Relaxed point defects in SeTe3Be4 (I-42m)

Each is one defect in a periodic cell, named by the atoms that it adds and removes. Nearby atoms may have rearranged, and its site needn't be the most stable one. Unless it was free, the lattice is the bulk crystal's, which may come from another functional.

Sb in place of one Te atom (Be24SbSe6Te17, charge +1, atomic moments summing to 1.2 μB), relaxed in r2SCAN:
48
Lattice="2.7684 -8.3051 -5.5295 2.7684 8.3051 -5.5295 8.3051 -2.7684 5.5295" pbc="T T T"
Te 5.531 -2.762 -8.291
Te 8.277 0.015 -8.278
Be 4.064 -4.071 -6.872
Be 6.997 -1.474 -6.85
Be 4.016 1.426 -6.771
Te 11.053 -0.017 -5.557
Te 5.521 -5.529 -5.535
Se 8.3 -2.768 -5.522
Te 5.561 0.021 -5.524
Se 2.771 2.789 -5.516
Se 8.333 2.761 -5.486
Te 5.539 5.552 -5.498
Be 4.061 -7.054 -4.3
Be 6.989 -4.068 -4.21
Be 12.545 -4.081 -4.22
Be 4.054 -1.466 -4.209
Be 9.59 -1.452 -4.209
Be 7.009 1.478 -4.176
Be 4.075 4.081 -4.187
Sb 2.863 -5.518 -2.776
Te 8.306 -5.515 -2.772
Te 5.506 -2.783 -2.766
Te 11.099 -2.741 -2.79
Te 2.767 -0.001 -2.767
Te 11.105 2.727 -2.761
Te 8.302 5.532 -2.758
Te 8.293 -0.008 -2.748
Te 5.524 2.773 -2.747
Be 9.771 -9.771 -1.346
Be 6.84 -6.814 -1.335
Be 9.766 -4.212 -1.331
Be 1.323 -1.327 -1.337
Be 6.825 -1.311 -1.318
Be 4.235 1.287 -1.326
Be 9.761 1.307 -1.319
Be 6.837 4.232 -1.316
Be 4.231 -4.253 -1.237
Se 11.077 -5.532 -0.014
Te 8.311 -2.764 0.004
Se 5.534 0.003 0.006
Te 8.299 2.77 0.006
Be 9.747 -6.867 1.239
Be 6.864 -4.234 1.321
Be 4.24 -1.295 1.315
Be 9.767 -1.304 1.329
Be 6.837 1.309 1.324
Te 8.303 0.003 2.754
Se 8.298 -2.796 5.489

Sb in place of one Te atom (Be24SbSe6Te17, charge +2, atomic moments summing to 0.6 μB), relaxed in r2SCAN:
48
Lattice="2.7684 -8.3051 -5.5295 2.7684 8.3051 -5.5295 8.3051 -2.7684 5.5295" pbc="T T T"
Te 5.534 -2.76 -8.291
Te 8.255 0.043 -8.261
Be 4.066 -4.074 -6.89
Be 6.991 -1.473 -6.851
Be 4.017 1.414 -6.782
Te 11.053 -0.019 -5.562
Te 5.512 -5.519 -5.523
Se 2.777 -2.772 -5.542
Se 8.294 -2.763 -5.516
Te 5.558 0.015 -5.508
Se 2.777 2.781 -5.51
Se 8.331 2.764 -5.466
Te 5.535 5.555 -5.488
Be 4.065 -7.061 -4.351
Be 6.994 -4.067 -4.213
Be 12.544 -4.08 -4.224
Be 4.048 -1.468 -4.209
Be 9.589 -1.45 -4.218
Be 7.007 1.473 -4.174
Be 4.078 4.072 -4.192
Te 8.306 -5.521 -2.766
Te 5.509 -2.778 -2.758
Te 11.089 -2.748 -2.784
Te 2.77 0.009 -2.754
Sb 2.862 -5.517 -2.74
Te 8.296 -0.014 -2.736
Te 11.113 2.711 -2.746
Te 5.521 2.773 -2.734
Te 8.297 5.529 -2.743
Be 9.773 -9.769 -1.36
Be 6.837 -6.797 -1.334
Be 9.76 -4.217 -1.335
Be 1.334 -1.332 -1.346
Be 6.822 -1.308 -1.318
Be 4.242 1.283 -1.325
Be 9.764 1.296 -1.314
Be 6.832 4.232 -1.311
Be 4.249 -4.246 -1.238
Te 8.315 -2.763 0.007
Se 5.528 0.005 0.02
Te 8.306 2.777 0.005
Be 9.746 -6.866 1.196
Be 6.871 -4.226 1.304
Be 4.244 -1.301 1.297
Be 9.769 -1.304 1.325
Be 6.844 1.316 1.311
Te 8.297 0.005 2.753
Se 8.292 -2.798 5.482

Sb in place of one Te atom (Be48SbSe12Te35, charge -1), relaxed in r2SCAN:
96
Lattice="-8.3051 -8.3051 -5.5295 8.3051 -8.3051 -5.5295 5.5367 -5.5367 11.0591" pbc="T T T"
Se 0.002 -16.608 -11.053
Be 1.305 -15.304 -9.719
Te -0.005 -13.838 -8.297
Be 1.467 -12.554 -6.857
Be 1.43 -18.037 -6.816
Se 2.775 -13.834 -5.528
Te -0.004 -11.082 -5.532
Te 5.543 -11.07 -5.528
Se 2.764 -8.31 -5.529
Be 4.054 -18.077 -4.202
Be 1.429 -15.181 -4.243
Be -1.472 -12.552 -4.199
Be 4.069 -12.538 -4.218
Be -4.077 -9.598 -4.2
Be 1.464 -9.62 -4.211
Be 7.003 -9.608 -4.19
Be -1.463 -7 -4.208
Be 4.078 -7.016 -4.203
Te 2.772 -16.603 -2.761
Te 0.003 -13.84 -2.762
Te 5.535 -13.841 -2.77
Te -2.769 -11.071 -2.759
Te 2.766 -11.075 -2.765
Te 8.312 -11.074 -2.765
Te -5.534 -8.309 -2.768
Te 0 -8.311 -2.768
Te 5.535 -8.301 -2.767
Te -2.77 -5.536 -2.769
Te 2.767 -5.539 -2.763
Be 4.237 -20.843 -1.32
Be 1.308 -17.915 -1.338
Be 4.231 -15.316 -1.331
Be 1.289 -12.382 -1.329
Be 6.834 -12.362 -1.332
Be -1.309 -9.767 -1.319
Be 4.248 -9.775 -1.329
Be 6.875 -6.874 -1.288
Be -4.25 -6.838 -1.327
Be 1.305 -6.847 -1.325
Be -1.307 -4.235 -1.325
Be 4.234 -4.234 -1.314
Se 5.543 -16.605 0
Te 2.763 -13.845 0.003
Te 8.307 -13.829 0
Se -5.53 -11.078 -0.002
Se -0.002 -11.069 0.007
Se 5.53 -11.08 0.004
Te -2.776 -8.305 0.002
Te 2.773 -8.306 0.001
Sb 8.302 -8.304 0.001
Se 0.001 -5.54 -0.005
Se 5.529 -5.53 -0.002
Te 2.762 -2.764 -0.003
Be 4.248 -17.92 1.324
Be 1.304 -15.313 1.32
Be 6.848 -15.302 1.317
Be -1.309 -12.376 1.327
Be 4.235 -12.377 1.31
Be 9.773 -12.358 1.328
Be 1.303 -9.763 1.322
Be 6.877 -9.735 1.289
Be -1.31 -6.84 1.318
Be 4.245 -6.835 1.329
Be 1.291 -4.228 1.33
Te 2.771 -16.611 2.765
Te 8.303 -16.608 2.765
Te 0.003 -13.841 2.765
Te 5.539 -13.843 2.761
Te 11.072 -13.837 2.771
Te -2.768 -11.068 2.769
Te 2.767 -11.07 2.76
Te 8.3 -11.075 2.771
Te 0.002 -8.298 2.765
Te 5.534 -8.31 2.766
Te 2.766 -5.536 2.768
Be 4.078 -15.147 4.203
Be 9.61 -15.148 4.207
Be 1.469 -12.534 4.203
Be 7.014 -12.537 4.199
Be -1.46 -9.606 4.208
Be 4.075 -9.594 4.2
Be 1.462 -6.992 4.211
Be 7.001 -7.003 4.19
Be 4.068 -4.069 4.216
Se 2.771 -13.842 5.526
Te 0.004 -11.073 5.532
Te 5.536 -11.072 5.531
Te 11.074 -11.075 5.526
Se 2.766 -8.3 5.535
Se 8.303 -8.307 5.526
Te 5.54 -5.54 5.53
Be 1.462 -9.603 6.855
Be 7.005 -9.61 6.852
Be 4.07 -6.994 6.858
Te 5.536 -8.306 8.294
Be 6.837 -6.835 9.738

Sb in place of one Te atom (Be48SbSe12Te35, atomic moments summing to 0.6 μB), relaxed in r2SCAN:
96
Lattice="-8.3051 -8.3051 -5.5295 8.3051 -8.3051 -5.5295 5.5367 -5.5367 11.0591" pbc="T T T"
Se 0.006 -16.608 -11.044
Be 1.307 -15.317 -9.709
Te 0 -13.856 -8.26
Be -4.085 -12.523 -6.851
Be 1.474 -12.527 -6.856
Be 1.505 -18.109 -6.791
Be -1.501 -15.102 -6.784
Se 2.804 -13.806 -5.543
Te -5.542 -11.066 -5.524
Te 0.007 -11.07 -5.523
Te 5.557 -11.061 -5.518
Se -2.761 -8.306 -5.528
Be 1.493 -15.098 -4.275
Be 4.082 -18.089 -4.204
Be -1.463 -12.529 -4.2
Be 4.091 -12.523 -4.205
Be -4.065 -9.608 -4.2
Be 1.472 -9.605 -4.206
Be 7.018 -9.601 -4.18
Be -1.456 -7.002 -4.208
Be 4.082 -6.998 -4.197
Te 2.757 -16.609 -2.796
Te 0.013 -13.847 -2.788
Te 5.537 -13.849 -2.768
Te -2.76 -11.072 -2.757
Te 2.767 -11.072 -2.768
Te 0.007 -8.305 -2.764
Te -2.753 -5.533 -2.765
Te 2.772 -5.536 -2.763
Te 8.315 -11.074 -2.742
Te -5.528 -8.318 -2.745
Te 5.554 -8.301 -2.726
Be 4.239 -20.847 -1.314
Be 4.231 -15.314 -1.334
Be 1.304 -12.382 -1.329
Be 6.838 -12.387 -1.326
Be -1.297 -9.769 -1.321
Be 4.228 -9.778 -1.322
Be -4.222 -6.837 -1.329
Be 1.308 -6.842 -1.323
Be -1.292 -4.232 -1.318
Se 5.533 -16.62 0.004
Te -2.742 -13.866 0.001
Te 2.759 -13.863 -0.01
Te 8.307 -13.848 0.001
Se 0.006 -11.078 -0.002
Se 5.503 -11.111 -0.008
Te -2.766 -8.308 0.001
Te 2.768 -8.311 0.002
Sb 8.328 -8.332 0.003
Se 0.005 -5.542 0.006
Se 5.51 -5.512 0.018
Be 4.232 -17.922 1.332
Be 1.301 -15.317 1.32
Be 6.842 -15.308 1.325
Be -1.293 -12.384 1.324
Be 4.216 -12.402 1.322
Be 9.781 -12.385 1.325
Be 1.305 -9.776 1.326
Be 6.796 -9.796 1.255
Be -1.301 -6.848 1.326
Be 4.228 -6.846 1.333
Be 1.303 -4.234 1.332
Te 8.301 -11.065 2.734
Te 5.543 -8.323 2.748
Te 2.768 -16.613 2.765
Te 8.315 -16.603 2.766
Te 0.005 -13.851 2.766
Te 5.538 -13.846 2.768
Te 11.089 -13.846 2.766
Te -2.76 -11.086 2.771
Te 2.768 -11.082 2.765
Te 0.001 -8.313 2.77
Te 2.769 -5.544 2.772
Be 4.076 -15.151 4.207
Be -1.466 -15.143 4.211
Be 9.624 -15.142 4.211
Be 1.465 -12.544 4.21
Be 7.009 -12.536 4.196
Be -1.463 -9.619 4.212
Be 4.076 -9.614 4.199
Be 9.605 -9.609 4.182
Be 1.467 -7.009 4.209
Be 7.016 -7.016 4.182
Be 4.098 -4.096 4.211
Se 8.318 -13.837 5.531
Te 0.002 -11.083 5.543
Te 5.547 -11.076 5.522
Te 11.073 -11.072 5.528
Se 2.776 -8.311 5.53
Se 8.311 -8.315 5.52
Se 2.809 -2.81 5.54
Be 7.009 -9.614 6.846
Be 1.471 -9.611 6.856
Be 4.083 -7.012 6.854
Te 5.551 -8.312 8.294
